Relaxed point defects in KBa3ZnTa3N8 (P21/c)

Each is one defect in a periodic cell, named by the atoms that it adds and removes. Nearby atoms may have rearranged, and its site needn't be the most stable one. Unless it was free, the lattice is the bulk crystal's, which may come from another functional.

K in place of one N atom (Ba24K9N63Ta24Zn8, charge +2), loosely relaxed in r2SCAN:
128
Lattice="11.8592 0 0.001 0 11.9212 0 -0.2414 0 16.3683" pbc="T T T"
N 8.839 8.066 0.023
N 2.864 8.307 0.013
N 9.165 3.506 0.138
N 11.758 8.665 0.22
N 5.837 8.394 0.306
Ba 4.461 10.772 0.563
Ba 10.328 10.938 0.623
Ba 4.646 6.057 1.072
Zn 7.483 3.537 1.201
Zn 1.617 3.61 1.224
Ta 7.464 8.765 1.161
Ta 1.494 8.954 1.152
N 7.614 10.752 1.327
N 1.681 10.931 1.324
N 0.705 5.186 1.897
N 7.314 1.759 2.16
N 1.553 1.922 2.222
Ba 10.495 7.219 2.163
N 6.704 4.92 2.34
Ba 4.654 2.743 2.442
Ba 10.57 3.087 2.605
Ta 7.134 0.025 2.836
Ta 1.242 0.162 2.855
N 7.669 7.909 2.943
N 1.356 8.023 2.931
N 11.156 0.046 3.135
N 5.194 11.739 3.102
Ta 1.594 6.119 3.326
K 4.083 8.946 3.431
N 3.467 5.608 3.604
Ta 7.508 6.069 3.593
N 9.329 5.434 3.97
K 9.652 9.467 4.007
N 2.282 11.662 4.482
N 8.212 11.741 4.483
K 7.453 2.931 4.721
Ta 4.203 0.137 4.773
Ta 10.107 0.334 4.792
K 1.697 2.993 4.811
N 0.566 5.864 4.973
N 4.431 2.028 5.161
N 10.202 2.207 5.214
N 6.404 6.145 5.21
Ta 4.442 6.037 5.315
Ta 10.518 5.977 5.456
Ba 1.085 8.783 5.681
Ba 6.809 8.88 5.792
N 3.979 7.749 5.938
N 10.26 7.767 5.993
N 4.907 11.008 6.18
N 10.753 11.155 6.19
N 4.105 4.827 6.806
Ta 4.454 2.868 6.976
Zn 4.063 9.437 7.041
Ba 1.35 0.181 7.078
Ba 7.3 0.277 7.122
Ta 10.389 2.903 7.065
N 10.261 4.898 7.052
Zn 10.107 9.491 7.091
Ba 1.443 4.922 7.579
Ba 7.425 4.978 7.559
N 0.229 2.566 7.766
N 6.146 2.719 7.766
N 8.343 9.663 7.997
N 2.418 9.704 8.063
N 3.212 2.137 8.227
N 9.125 2.225 8.315
N 5.43 9.161 8.594
N 11.355 9.283 8.707
Ba 4.216 6.849 8.807
Ba 10.155 6.945 8.837
Ba 10.307 11.719 9.241
Zn 1.553 2.358 9.322
Ta 7.154 8.991 9.328
Ba 4.296 11.588 9.272
Zn 7.46 2.451 9.353
Ta 1.234 9.002 9.372
N 1.478 7.019 9.461
N 7.432 7.024 9.472
N 6.651 0.853 10.189
N 0.77 0.836 10.287
N 1.593 4.097 10.327
N 7.468 4.142 10.425
Ba 4.611 2.968 10.595
Ba 10.519 3.011 10.675
Ta 1.154 5.802 10.966
Ta 7.107 5.887 11.028
N 11.044 5.739 11.136
N 7.333 9.853 11.119
N 1.465 9.814 11.174
N 5.17 5.986 11.318
K 10.053 8.917 11.549
K 4.118 8.839 11.624
Ta 1.535 11.699 11.643
Ta 7.448 11.746 11.558
N 9.341 0.362 11.848
N 3.421 0.295 11.937
N 2.206 6.177 12.603
N 8.178 6.379 12.643
Ta 10.071 5.826 12.826
K 1.517 2.928 12.857
K 7.362 2.923 12.888
Ta 4.068 5.617 12.898
N 6.452 0.02 13.246
N 4.202 3.713 13.263
N 0.473 11.839 13.314
Ta 4.514 11.803 13.533
Ta 10.363 11.775 13.469
N 10.166 4.002 13.578
Ba 7.131 9.124 13.835
N 10.979 7.03 13.949
Ba 1.061 9.064 13.855
N 4.277 10.027 14.136
N 9.927 10.05 14.055
N 4.602 6.49 14.484
N 9.987 0.931 15.07
N 4.163 1.043 15.104
Ta 10.035 2.856 15.145
Ta 4.256 3.039 15.133
Zn 10.11 8.371 15.135
Ba 7.158 5.749 15.219
Zn 4.226 8.298 15.158
Ba 1.618 5.946 15.25
Ba 1.395 0.998 15.774
Ba 7.18 1.029 15.798
N 5.864 3.454 16.023
K 10.545 5.597 16.122
N 2.767 3.619 16.223

K in place of one N atom (Ba24K9N63Ta24Zn8, charge +4), loosely relaxed in r2SCAN:
128
Lattice="11.8592 0 0.001 0 11.9212 0 -0.2414 0 16.3683" pbc="T T T"
N 3.288 3.976 0.405
N 5.498 8.694 0.39
Ba 10.261 10.717 0.618
Ba 4.335 11.077 0.633
Ba 9.78 6.157 0.738
N 11.497 8.257 0.854
Zn 1.737 3.099 0.998
Zn 7.524 3.538 1.102
Ta 1.45 8.726 1.101
Ta 7.222 8.896 1.117
N 1.555 10.727 1.233
Ba 4.384 6.38 1.285
N 7.501 10.852 1.315
N 6.873 5.078 2.119
N 7.701 1.84 2.201
N 1.449 1.724 2.26
Ba 10.43 2.549 2.333
K 0.529 5.57 2.266
Ba 4.804 2.966 2.586
N 2.275 7.784 2.684
Ta 7.221 0.138 2.847
Ta 1.218 11.857 2.817
N 7.365 8.009 2.896
N 5.261 0.231 3.065
N 11.16 11.676 3.188
Ta 7.631 6.17 3.446
K 10.006 8.931 3.356
K 4.649 9.17 3.451
N 9.584 5.775 3.596
N 3.548 5.271 3.958
Ta 2.394 6.802 4.308
N 2.34 11.414 4.373
N 8.236 11.639 4.502
Ta 4.185 0.123 4.713
K 1.618 3.062 4.695
Ta 10.133 0.189 4.823
K 7.686 2.994 4.809
N 0.646 6.303 5.001
N 10.368 2.101 5.11
N 6.662 5.986 5.175
Ta 10.535 6.19 5.3
N 4.08 1.92 5.444
Ta 4.748 5.784 5.447
N 3.749 7.477 5.6
Ba 0.838 9.305 5.709
Ba 7.185 8.853 5.773
N 5.052 10.812 5.863
N 10.044 7.883 5.955
N 10.82 11.19 6.319
N 10.274 4.933 6.772
Ta 10.495 2.944 6.924
Zn 4.134 9.483 6.955
Ba 7.235 0.161 7.115
Ba 1.516 0.469 7.077
N 4.369 4.822 7.056
Zn 10.029 9.557 7.117
Ta 4.504 2.815 7.162
Ba 1.487 5.098 7.526
N 6.291 2.566 7.64
N 0.364 2.771 7.656
Ba 7.552 4.896 7.654
N 2.436 9.742 7.851
N 9.239 2.308 8.213
N 8.402 9.657 8.21
N 5.465 9.033 8.39
N 3.403 2.102 8.552
N 11.394 9.319 8.614
Ba 10.166 7.008 8.792
Ba 4.227 6.804 8.952
Ta 1.286 9.073 9.232
Zn 7.545 2.36 9.296
Ba 10.267 11.738 9.277
Zn 1.627 2.523 9.354
N 1.462 7.099 9.4
Ta 7.083 8.941 9.367
Ba 4.284 11.498 9.425
N 7.464 7.003 9.596
N 6.66 0.839 10.16
N 0.699 0.983 10.208
N 1.466 4.235 10.345
N 7.528 4.049 10.39
Ba 10.627 3.156 10.554
Ba 4.733 2.918 10.853
Ta 1.102 5.974 10.956
N 1.663 9.974 10.951
Ta 7.117 5.752 11.065
N 6.943 9.844 11.149
N 5.153 5.719 11.255
N 11.017 6.064 11.282
Ta 1.487 11.814 11.534
K 9.694 8.86 11.631
Ta 7.284 11.714 11.595
K 4.111 8.946 11.731
N 9.196 0.173 11.921
N 3.305 0.552 11.934
N 2.192 6.501 12.514
N 8.132 6.052 12.745
K 1.548 2.914 12.796
K 7.789 2.836 12.863
Ta 4.032 5.896 12.857
Ta 10.064 5.716 12.969
N 6.258 0.181 13.248
N 0.377 11.791 13.154
N 10.481 3.851 13.392
Ta 10.316 11.778 13.511
Ta 4.311 0.07 13.563
Ba 0.945 8.933 13.597
N 3.985 4.16 13.727
Ba 6.763 9.142 13.932
N 4.846 7.143 14.007
N 10.051 10.054 14.211
N 3.958 10.255 14.19
N 10.769 6.8 14.349
N 10.118 1.063 15.077
N 3.79 1.2 15.096
Ba 1.273 5.614 15.056
Ba 6.779 5.629 15.072
Zn 9.933 8.339 15.118
Ta 10.295 3.056 15.201
Zn 3.932 8.476 15.163
Ta 4.134 3.13 15.392
Ba 1.155 0.648 15.596
Ba 7.295 1.042 15.719
N 2.175 8.055 15.975
N 5.857 3.247 16.079
N 8.768 3.648 16.138
N 8.232 8.245 16.184
N -0.102 3.499 16.346

K in place of one N atom (Ba24K9N63Ta24Zn8, charge -2), loosely relaxed in r2SCAN:
128
Lattice="11.8592 0 0.001 0 11.9212 0 -0.2414 0 16.3683" pbc="T T T"
N 11.659 3.788 0.184
N 5.577 8.684 0.361
Ba 9.486 6.101 0.536
N 11.542 8.288 0.648
Ba 4.214 10.974 0.576
Ba 10.316 10.819 0.676
Ba 4.345 6.286 1.102
Ta 7.272 8.978 1.122
N 1.459 10.795 1.139
Zn 7.369 3.57 1.202
Ta 1.444 8.755 1.236
N 7.482 10.946 1.255
Zn 1.595 3.7 1.495
N 7.085 5.43 1.735
N 1.504 1.648 2.218
N 7.587 1.889 2.249
K 11.763 6.067 2.236
Ba 10.447 2.66 2.463
Ba 4.414 2.875 2.489
N 2.123 7.463 2.67
Ta 7.135 0.14 2.829
Ta 1.204 11.791 2.853
N 7.467 8.202 2.96
N 5.189 0.054 3.084
N 11.12 11.86 3.213
Ta 7.63 6.289 3.358
K 4.462 8.982 3.459
K 10.097 9.013 3.511
N 4.145 5.302 3.588
N 9.526 5.794 3.626
Ta 2.294 5.883 3.779
N 2.323 11.52 4.511
N 8.149 11.564 4.452
K 7.351 3.087 4.736
Ta 4.176 0.198 4.79
Ta 9.998 0.246 4.807
K 1.45 2.703 4.824
N 0.587 5.705 4.893
N 6.663 5.943 5.011
N 4.202 2.091 5.22
N 10.024 2.156 5.161
Ta 10.571 6.014 5.325
Ta 4.641 6.049 5.438
Ba 1.544 8.588 5.434
Ba 7.114 8.804 5.742
N 10.458 7.79 5.955
N 4.525 7.84 6.084
N 4.999 11.129 6.178
N 10.597 11.328 6.38
N 10.128 4.876 6.885
Ta 4.494 2.884 7.021
Ta 10.378 2.894 6.989
N 4.432 4.885 7.012
Zn 10.301 9.485 6.972
Ba 1.26 0.004 7.139
Ba 7.371 0.149 7.101
Zn 4.323 9.537 7.09
N 0.301 2.634 7.544
Ba 1.536 4.998 7.464
Ba 7.402 4.954 7.565
N 6.235 2.529 7.658
N 8.559 9.494 8.093
N 2.65 9.663 8.178
N 3.286 2.241 8.347
N 9.24 2.221 8.374
N 11.517 9.376 8.609
Ba 10.197 7.005 8.742
N 5.6 9.347 8.743
Ba 4.247 7.029 8.792
Zn 1.517 2.413 9.207
Ba 4.404 11.736 9.231
Zn 7.487 2.37 9.295
Ba 10.167 11.587 9.322
Ta 1.321 9.024 9.379
Ta 7.308 8.974 9.426
N 1.467 7.029 9.49
N 7.448 6.984 9.548
N 0.719 0.827 10.115
N 6.787 0.785 10.249
N 1.389 4.085 10.35
N 7.311 4.05 10.365
Ba 4.616 3.038 10.667
Ba 10.614 2.984 10.668
Ta 1.055 5.826 10.981
Ta 7.004 5.774 11.017
N 5.025 5.853 11.145
N 10.95 5.926 11.211
N 7.656 9.833 11.207
N 1.416 9.872 11.195
Ta 1.509 11.789 11.54
K 4.101 8.954 11.588
Ta 7.506 11.718 11.686
N 3.395 0.429 11.8
K 10.254 8.89 11.756
N 9.311 0.498 12.091
N 2.077 6.147 12.646
N 8.022 5.992 12.712
K 7.653 2.891 12.84
Ta 4.012 5.819 12.819
K 1.566 2.973 12.918
Ta 9.978 5.714 12.908
N 0.514 0.19 13.212
N 6.353 11.855 13.283
N 10.443 3.89 13.458
N 4.446 4.055 13.543
Ta 4.378 11.858 13.465
Ta 10.468 0.04 13.634
N 4.797 7.094 13.949
Ba 6.928 8.976 13.866
Ba 1.136 9.274 13.954
N 3.95 10.142 14.068
N 10.639 6.935 14.168
N 10.275 10.195 14.254
N 3.943 1.057 14.999
Ba 6.588 5.456 15.052
Ta 4.109 3.017 15.217
Zn 4.037 8.443 15.154
Zn 10.126 8.463 15.243
N 10.177 1.128 15.259
Ta 10.17 3.126 15.271
Ba 1.035 5.799 15.263
Ba 7.196 1.07 15.754
Ba 1.192 1.192 15.932
N 8.47 3.595 15.95
N 2.584 3.59 16.187
N 2.362 8.21 16.166
N 8.309 8.441 16.164
N 5.563 3.253 16.357

K in place of one N atom (Ba24K9N63Ta24Zn8, charge +3, atomic moments summing to 0.6 μB), loosely relaxed in r2SCAN:
128
Lattice="11.8592 0 0.001 0 11.9212 0 -0.2414 0 16.3683" pbc="T T T"
N 3.297 3.971 0.423
N 5.493 8.697 0.413
Ba 10.26 10.703 0.62
Ba 9.79 6.163 0.736
Ba 4.336 11.088 0.653
N 11.494 8.262 0.869
Zn 1.743 3.104 1.015
Zn 7.52 3.541 1.097
Ta 1.449 8.736 1.11
Ta 7.221 8.897 1.131
N 1.542 10.744 1.216
Ba 4.346 6.383 1.319
N 7.495 10.856 1.321
N 6.915 5.139 2.041
N 7.71 1.854 2.198
N 1.431 1.725 2.265
Ba 10.424 2.549 2.332
K 0.564 5.591 2.289
Ba 4.811 3.042 2.688
N 2.27 7.83 2.693
Ta 7.219 0.154 2.849
Ta 1.207 11.852 2.814
N 7.387 8.036 2.921
N 5.266 0.257 3.074
N 11.149 11.674 3.188
Ta 7.646 6.181 3.428
K 10.021 8.941 3.37
K 4.65 9.165 3.467
N 9.603 5.781 3.581
N 3.511 5.281 3.924
Ta 2.407 6.837 4.334
N 2.335 11.39 4.353
N 8.232 11.673 4.506
Ta 4.171 0.107 4.715
K 1.621 3.106 4.678
Ta 10.131 0.202 4.826
K 7.698 3.002 4.821
N 0.639 6.308 5.019
N 10.386 2.113 5.106
N 6.696 5.98 5.16
Ta 10.538 6.193 5.302
N 4.006 1.886 5.463
Ta 4.779 5.777 5.452
N 3.751 7.537 5.653
Ba 0.859 9.296 5.713
Ba 7.159 8.795 5.797
N 5.017 10.802 5.881
N 10.031 7.885 5.955
N 10.801 11.205 6.33
N 10.265 4.931 6.771
Ta 10.505 2.949 6.926
Zn 4.106 9.351 6.883
Ba 1.535 0.485 7.037
Ba 7.218 0.114 7.092
Ta 4.511 2.803 7.145
N 4.404 4.805 7.059
Zn 10.03 9.552 7.107
Ba 1.508 5.1 7.513
N 6.305 2.524 7.6
Ba 7.528 4.887 7.645
N 0.372 2.772 7.66
N 2.444 9.752 7.869
N 9.25 2.31 8.217
N 8.412 9.635 8.226
N 5.472 9.039 8.387
N 3.408 2.113 8.549
N 11.398 9.31 8.609
Ba 10.162 7.001 8.778
Ba 4.248 6.795 8.912
Ta 1.289 9.066 9.232
Zn 7.54 2.343 9.273
Zn 1.63 2.519 9.35
Ba 10.274 11.736 9.254
N 1.475 7.09 9.394
Ta 7.079 8.933 9.376
Ba 4.273 11.463 9.364
N 7.456 6.992 9.602
N 6.653 0.83 10.153
N 0.703 0.978 10.211
N 7.509 4.034 10.382
N 1.467 4.226 10.354
Ba 10.628 3.147 10.554
Ba 4.731 2.894 10.843
Ta 1.102 5.969 10.95
N 1.655 9.963 10.96
Ta 7.11 5.736 11.067
N 6.955 9.841 11.16
N 5.146 5.708 11.257
N 11.012 6.06 11.271
Ta 1.491 11.805 11.535
K 9.714 8.871 11.606
Ta 7.285 11.717 11.592
K 4.11 8.946 11.724
N 9.197 0.196 11.913
N 3.308 0.538 11.934
N 2.185 6.497 12.515
K 1.553 2.908 12.795
N 8.128 6.02 12.752
K 7.78 2.848 12.878
Ta 4.028 5.894 12.86
Ta 10.066 5.719 12.962
N 6.26 0.182 13.248
N 0.375 11.782 13.156
N 10.505 3.858 13.394
Ta 10.312 11.782 13.504
Ta 4.312 0.066 13.566
Ba 0.944 8.928 13.614
N 3.968 4.167 13.745
Ba 6.753 9.155 13.936
N 4.838 7.152 14.002
N 10.024 10.058 14.195
N 3.967 10.251 14.197
N 10.773 6.818 14.33
N 10.127 1.064 15.074
N 3.786 1.199 15.094
Ba 1.28 5.611 15.068
Ba 6.759 5.652 15.115
Zn 9.899 8.338 15.092
Ta 10.306 3.057 15.2
Zn 3.932 8.474 15.185
Ta 4.137 3.127 15.405
Ba 1.157 0.656 15.598
Ba 7.301 1.039 15.722
N 2.17 8.046 15.98
N 5.871 3.242 16.059
N 8.771 3.646 16.12
N 8.224 8.253 16.184
N -0.1 3.506 16.357

K in place of one N atom (Ba24K9N63Ta24Zn8, charge +1, atomic moments summing to 0.5 μB), loosely relaxed in r2SCAN:
128
Lattice="11.8592 0 0.001 0 11.9212 0 -0.2414 0 16.3683" pbc="T T T"
N 9.144 3.49 0.097
N 8.873 8.098 0.059
N 11.842 8.574 0.145
N 5.882 8.414 0.244
Ba 4.462 10.785 0.553
Ba 10.376 10.887 0.679
Ba 4.632 6.091 1.06
Ta 1.526 8.944 1.136
Zn 7.461 3.537 1.167
Zn 1.639 3.584 1.207
Ta 7.467 8.778 1.168
N 7.611 10.767 1.329
N 1.631 10.936 1.292
N 0.743 5.158 1.868
N 7.247 1.771 2.113
N 1.676 1.906 2.218
N 6.697 4.917 2.309
Ba 10.546 7.348 2.259
Ba 4.613 2.746 2.465
Ba 10.582 3.19 2.599
Ta 7.109 0.051 2.817
Ta 1.248 0.169 2.843
N 1.583 7.931 2.869
N 7.547 7.917 2.961
N 11.159 0.222 3.109
N 5.173 11.737 3.096
Ta 1.648 6.049 3.31
K 4.205 8.885 3.403
N 3.497 5.461 3.632
Ta 7.488 6.06 3.576
N 9.315 5.469 3.983
K 9.427 9.497 4.134
N 2.261 11.608 4.48
N 8.201 11.872 4.457
K 7.437 2.933 4.698
Ta 4.181 0.097 4.768
Ta 10.109 0.41 4.767
K 1.668 2.967 4.825
N 0.548 5.875 4.94
N 4.394 1.984 5.191
N 10.195 2.28 5.213
N 6.401 6.064 5.211
Ta 4.443 5.97 5.33
Ta 10.512 5.997 5.467
Ba 1.073 8.823 5.513
N 3.989 7.697 5.939
Ba 6.746 8.785 5.874
N 10.288 7.789 6.023
N 4.921 10.946 6.147
N 10.703 11.203 6.18
N 4.11 4.791 6.849
Ta 4.449 2.826 6.998
Zn 4.018 9.412 7.023
Ba 1.321 0.176 7.068
Ba 7.305 0.254 7.09
Ta 10.394 2.931 7.072
N 10.275 4.923 7.076
Zn 10.128 9.523 7.107
Ba 7.439 4.945 7.569
Ba 1.439 4.963 7.566
N 0.245 2.588 7.753
N 6.158 2.678 7.757
N 8.34 9.642 8.016
N 2.385 9.721 8.023
N 3.231 2.08 8.262
N 9.135 2.242 8.324
N 5.416 9.137 8.596
Ba 4.188 6.831 8.822
Ba 10.132 6.975 8.843
N 11.334 9.328 8.751
Zn 1.553 2.371 9.313
Ta 7.142 8.982 9.346
Ba 4.299 11.562 9.27
Ba 10.291 11.738 9.274
Zn 7.461 2.426 9.355
Ta 1.231 9.018 9.355
N 1.455 7.034 9.473
N 7.416 7.013 9.479
N 6.657 0.836 10.196
N 0.749 0.875 10.315
N 1.594 4.114 10.325
N 7.443 4.126 10.427
Ba 4.609 2.947 10.612
Ba 10.522 3.016 10.688
Ta 1.138 5.811 10.974
Ta 7.096 5.873 11.036
N 11.027 5.739 11.143
N 1.537 9.841 11.139
N 7.319 9.84 11.139
N 5.158 5.98 11.316
K 4.142 8.826 11.624
K 10.053 8.908 11.583
Ta 1.546 11.718 11.64
Ta 7.454 11.737 11.567
N 3.427 0.34 11.925
N 9.343 0.353 11.867
N 2.185 6.187 12.614
N 8.166 6.348 12.657
Ta 10.063 5.798 12.841
K 1.495 2.94 12.866
K 7.365 2.937 12.913
Ta 4.051 5.615 12.898
N 6.458 0.033 13.248
N 4.178 3.708 13.248
N 0.49 11.799 13.313
Ta 4.518 11.82 13.515
Ta 10.379 11.773 13.486
N 10.196 3.966 13.56
Ba 1.077 9.052 13.856
Ba 7.145 9.142 13.879
N 10.962 7.003 13.956
N 4.286 10.04 14.103
N 9.933 10.051 14.068
N 4.61 6.497 14.472
N 10.056 0.924 15.101
N 4.162 1.041 15.092
Ta 10.065 2.849 15.149
Ta 4.259 3.038 15.116
Zn 4.242 8.309 15.128
Zn 10.13 8.37 15.142
Ba 7.143 5.783 15.24
Ba 1.557 5.96 15.275
Ba 1.4 0.993 15.76
Ba 7.218 1.022 15.789
N 5.871 3.475 15.976
N 2.779 3.636 16.193
K 10.458 5.646 16.22
N 2.672 8.365 16.354

K in place of one N atom (Ba24K9N63Ta24Zn8, charge -1, atomic moments summing to 0.5 μB), loosely relaxed in r2SCAN:
128
Lattice="11.8592 0 0.001 0 11.9212 0 -0.2414 0 16.3683" pbc="T T T"
N 11.669 3.769 0.199
N 5.568 8.69 0.367
Ba 9.476 6.098 0.52
N 11.546 8.299 0.642
Ba 4.243 10.994 0.579
Ba 10.304 10.823 0.676
Ba 4.384 6.278 1.081
Ta 7.266 8.979 1.13
Zn 7.366 3.573 1.191
Ta 1.456 8.737 1.201
N 1.525 10.764 1.24
N 7.474 10.948 1.262
Zn 1.587 3.688 1.51
N 7.088 5.432 1.73
N 1.512 1.675 2.233
K 11.751 6.071 2.224
N 7.582 1.897 2.25
Ba 10.4 2.685 2.464
Ba 4.429 2.891 2.5
N 2.114 7.527 2.696
Ta 7.134 0.149 2.833
Ta 1.207 11.84 2.876
N 7.46 8.2 2.966
N 5.186 0.072 3.083
N 11.118 11.854 3.203
Ta 7.629 6.286 3.359
K 4.477 8.995 3.459
K 10.087 9.007 3.498
N 4.136 5.353 3.57
N 9.526 5.8 3.624
Ta 2.283 5.919 3.76
N 2.31 11.486 4.509
N 8.154 11.576 4.453
Ta 4.168 0.194 4.784
Ta 10.005 0.248 4.807
K 1.426 2.741 4.834
K 7.365 3.076 4.755
N 0.59 5.718 4.878
N 6.662 5.932 5.014
N 4.173 2.083 5.222
N 10.049 2.158 5.159
Ta 10.573 6.02 5.322
Ta 4.648 6.041 5.434
Ba 1.494 8.602 5.548
Ba 7.115 8.799 5.75
N 10.468 7.799 5.949
N 4.508 7.833 6.061
N 5.003 11.119 6.156
N 10.611 11.323 6.372
N 10.131 4.884 6.877
Ta 4.488 2.877 7.022
Ta 10.379 2.902 6.99
N 4.433 4.881 7.006
Zn 10.283 9.492 6.98
Ba 7.369 0.14 7.103
Zn 4.326 9.532 7.08
Ba 1.262 0.044 7.154
Ba 1.537 4.993 7.467
N 0.294 2.646 7.572
Ba 7.403 4.937 7.572
N 6.225 2.512 7.655
N 8.562 9.491 8.103
N 2.639 9.649 8.136
N 3.28 2.238 8.347
N 9.227 2.235 8.364
N 11.52 9.38 8.601
Ba 10.199 7.003 8.744
N 5.599 9.337 8.719
Ba 4.254 7.016 8.793
Zn 1.527 2.422 9.226
Ba 4.414 11.737 9.228
Zn 7.478 2.361 9.297
Ba 10.169 11.595 9.327
Ta 1.326 9.025 9.367
Ta 7.299 8.967 9.424
N 1.458 7.03 9.468
N 7.442 6.977 9.542
N 0.718 0.839 10.126
N 6.799 0.766 10.244
N 7.292 4.044 10.36
N 1.415 4.099 10.362
Ba 4.6 3.047 10.679
Ba 10.624 2.992 10.655
Ta 1.061 5.842 10.976
Ta 7.002 5.769 11.015
N 5.026 5.86 11.159
N 10.959 5.928 11.214
N 7.616 9.813 11.217
N 1.451 9.88 11.173
Ta 1.522 11.794 11.54
K 4.149 8.975 11.578
K 10.208 8.885 11.747
Ta 7.501 11.701 11.688
N 3.402 0.443 11.798
N 9.318 0.461 12.088
N 2.07 6.214 12.641
N 8.031 5.969 12.706
K 7.69 2.865 12.815
Ta 3.998 5.844 12.823
K 1.562 2.96 12.908
Ta 9.985 5.703 12.909
N 0.529 0.166 13.218
N 6.349 11.858 13.286
N 10.464 3.884 13.468
Ta 4.375 11.862 13.465
Ta 10.481 0.023 13.632
N 4.389 4.076 13.562
Ba 6.922 8.98 13.882
Ba 1.133 9.19 13.866
N 4.801 7.098 13.963
N 3.937 10.148 14.069
N 10.632 6.92 14.181
N 10.289 10.182 14.255
N 3.938 1.061 14.999
Ba 6.592 5.426 15.011
Ta 4.096 3.018 15.229
Ba 1.037 5.76 15.249
Zn 4.033 8.456 15.15
Zn 10.13 8.461 15.242
N 10.188 1.115 15.258
Ta 10.182 3.113 15.278
Ba 7.197 1.071 15.748
Ba 1.203 1.167 15.931
N 8.481 3.583 15.956
N 2.342 8.18 16.133
N 2.581 3.568 16.225
N 8.316 8.455 16.181
N 5.564 3.257 16.349

K in place of one Ba atom (Ba23K9N64Ta24Zn8, charge -1), loosely relaxed in r2SCAN:
128
Lattice="11.8592 0 0.001 0 11.9212 0 -0.2414 0 16.3683" pbc="T T T"
N 9.274 3.746 0.236
N 11.462 8.665 0.454
N 5.524 8.49 0.623
Ba 4.332 10.859 0.626
Ba 10.266 11 0.651
Zn 1.603 3.596 1.101
Ba 4.545 5.941 1.122
Ba 10.343 6.232 1.13
Ta 7.314 8.779 1.13
Zn 7.524 3.466 1.214
Ta 1.314 8.903 1.203
N 7.516 10.767 1.193
N 1.561 10.888 1.304
N 0.903 5.2 1.995
N 6.932 5.147 2.051
N 7.631 1.7 2.193
N 1.53 1.89 2.154
K 4.628 2.602 2.285
Ba 10.557 2.916 2.624
Ta 1.243 0.166 2.834
Ta 7.224 11.877 2.789
N 7.744 8.032 2.918
N 1.376 8.135 3.046
N 11.157 0.127 3.126
N 5.306 11.725 3.139
Ta 1.596 6.238 3.414
Ta 7.648 6.171 3.448
K 4.083 8.946 3.402
K 10.25 8.982 3.503
N 3.496 5.815 3.697
N 9.484 5.508 3.782
N 8.282 11.326 4.382
N 2.358 11.747 4.441
K 1.993 3.152 4.548
K 7.238 3.073 4.55
Ta 10.081 0.114 4.766
Ta 4.271 0.212 4.764
N 0.61 5.932 5.101
N 6.514 6.098 5.067
N 4.515 2.091 5.186
Ta 4.563 6.129 5.331
N 9.833 1.955 5.354
Ta 10.523 5.983 5.394
Ba 6.994 8.98 5.571
Ba 1.073 8.797 5.797
N 10.158 7.719 6.017
N 4.193 7.847 6.006
N 10.928 10.976 6.088
N 4.919 11.128 6.233
N 4.209 4.901 6.828
N 10.172 4.823 6.939
Ba 1.389 0.212 7.042
Ba 7.356 0.417 6.969
Ta 4.488 2.927 6.987
Zn 10.054 9.455 7.03
Ta 10.326 2.835 7.064
Zn 4.157 9.536 7.091
Ba 7.409 5.04 7.511
N 0.237 2.548 7.634
Ba 1.472 4.869 7.558
N 6.166 2.735 7.814
N 8.298 9.823 7.903
N 2.437 9.671 8.126
N 3.194 2.258 8.224
N 9.192 2.183 8.457
N 11.321 9.203 8.677
Ba 10.175 6.854 8.845
Ba 4.195 6.99 8.781
N 5.394 9.315 8.76
Zn 1.497 2.362 9.3
Ta 7.185 9.091 9.282
Ba 10.226 11.609 9.323
Ba 4.372 11.743 9.28
Zn 7.473 2.484 9.396
N 7.424 7.105 9.4
Ta 1.188 8.989 9.396
N 1.456 7.006 9.498
N 0.738 0.806 10.219
N 6.611 0.998 10.383
N 1.521 4.072 10.374
N 7.46 4.235 10.399
Ba 4.603 3.142 10.578
Ba 10.503 2.997 10.814
Ta 1.151 5.801 11.023
Ta 7.082 5.983 10.976
N 7.551 9.949 11.031
N 1.288 9.79 11.22
N 11.062 5.803 11.291
N 5.133 6.036 11.269
K 3.938 8.871 11.645
Ta 1.472 11.688 11.619
Ta 7.452 11.79 11.646
K 10.059 8.893 11.675
N 3.37 0.217 11.911
N 9.304 0.497 11.967
N 2.225 6.191 12.645
N 8.15 6.524 12.559
K 1.653 2.921 12.919
K 7.292 2.936 12.862
Ta 4.126 5.735 12.942
Ta 9.969 5.83 12.927
N 0.455 0.034 13.289
N 4.328 3.831 13.313
N 6.394 11.773 13.301
N 9.793 3.984 13.504
Ta 4.437 11.751 13.546
Ta 10.362 11.894 13.567
Ba 6.905 8.953 13.777
Ba 0.951 9.077 13.97
N 10.797 6.909 14.239
N 4.083 10.022 14.203
N 9.995 10.15 14.167
N 4.837 6.759 14.361
N 4.108 1.035 15.059
N 10.03 1.112 15.122
Ta 4.343 3.023 15.148
Ta 10.197 3.105 15.243
Ba 7.244 5.601 15.225
Zn 9.938 8.415 15.21
Ba 1.255 5.784 15.281
Zn 4.07 8.3 15.317
Ba 7.272 0.963 15.737
Ba 1.351 1.074 15.761
N 0.091 3.408 15.829
N 6.017 3.291 15.965
N 8.2 8.087 16.112
N 2.993 3.709 16.287
N 2.336 8.228 16.315
